Relaxed structures from a DFT study of the reaction Si-H* + Zr(NMe2)4 → Si-Zr(NMe2)3* + HNMe2 (ligand exchange on a hydrogen-ended surface) on Si(100)-(2×1), with one H on each dimer atom

They can include metastable forms and reference structures, such as a clean host or a free molecule. Learned potentials proposed many of the starting structures, and made any amorphous part.

A slab (C6H41N3Si56Zr), relaxed in r2SCAN+rVV10 with the first 32 atoms held:
107
Lattice="10.8715 0 0 0 10.8715 0 0 0 30" pbc="T T F"
H 0.806 0.806 6.006
H 6.239 0.804 6
H 1.912 1.912 6.006
H 7.35 1.914 6
H 3.524 3.524 6.006
H 8.957 3.522 6
H 4.63 4.63 6.006
H 10.068 4.632 6
H 0.804 6.239 6
H 6.242 6.242 6.006
H 7.348 7.348 6.006
H 1.914 7.35 6
H 3.522 8.957 6
H 8.959 8.959 6.006
H 4.632 10.068 6
H 10.066 10.066 6.006
Si 0 0 6.928
Si 5.436 0 6.928
Si 2.718 2.718 6.928
Si 8.154 2.718 6.928
Si 0 5.436 6.928
Si 5.436 5.436 6.928
Si 2.718 8.154 6.928
Si 8.154 8.154 6.928
Si 4.077 1.359 8.287
Si 9.513 1.359 8.287
Si 1.359 4.077 8.287
Si 6.795 4.077 8.287
Si 4.077 6.795 8.287
Si 9.513 6.795 8.287
Si 1.359 9.513 8.287
Si 6.795 9.513 8.287
Si 8.131 0.026 9.644
Si 5.463 2.691 9.641
Si 10.848 2.741 9.645
Si 8.177 5.412 9.647
Si 2.695 5.459 9.642
Si 0.019 8.133 9.641
Si 5.412 8.177 9.643
Si 2.744 10.849 9.646
Si 1.357 1.356 10.919
Si 4.08 4.073 10.91
Si 6.796 6.799 10.919
Si 9.512 9.517 10.917
Si 6.799 1.363 11.088
Si 9.51 4.071 11.089
Si 1.354 6.795 11.076
Si 4.084 9.516 11.088
Si 10.866 0.003 12.238
Si 2.719 2.719 12.226
Si 5.439 5.428 12.225
Si 8.142 8.174 12.234
Si 8.163 2.706 12.503
Si 10.865 5.44 12.48
Si 2.708 8.157 12.472
Si 5.453 10.87 12.493
Si 4.006 1.435 13.715
Si 1.431 4.001 13.715
Si 6.722 4.153 13.731
Si 4.142 6.717 13.695
Si 9.431 6.89 13.708
Si 1.272 9.58 13.723
Si 9.57 1.239 13.752
Si 6.909 9.472 13.757
Si 2.217 0.499 14.924
Si 0.513 2.196 14.916
Si 4.913 3.235 14.931
Si 3.216 4.938 14.929
Si 7.631 5.977 14.917
Si 5.924 7.661 14.895
Si 10.329 8.686 14.936
Si 8.626 10.405 15.111
H 2.593 0.135 16.329
H 0.191 2.553 16.329
H 5.268 2.862 16.335
H 2.845 5.318 16.328
H 7.988 5.673 16.335
H 5.52 7.966 16.298
H 10.758 8.209 16.288
H 8.982 3.572 16.633
H 7.585 2.503 16.732
C 8.336 3.035 17.34
Zr 8.399 0.24 17.836
H 0.177 0.035 17.921
H 7.793 3.781 17.938
H 5.024 9.619 17.855
H 6.648 8.994 18.118
H 4.603 1.185 18.227
N 9.089 2.111 18.16
H 0.585 9.21 18.162
N 6.457 0.201 18.412
H 10.796 3.329 18.389
C 5.917 9.729 18.483
C 0.06 10.059 18.616
C 5.51 1.201 18.847
H 5.947 2.198 18.781
N 9.527 9.765 18.848
C 10.075 2.758 18.99
H 9.763 7.71 19.247
H 5.65 9.451 19.513
H 0.58 10.331 19.546
H 10.627 2.018 19.573
H 9.602 3.459 19.69
C 9.335 8.616 19.699
H 5.203 1.03 19.889
H 8.272 8.441 19.872
H 9.818 8.756 20.676
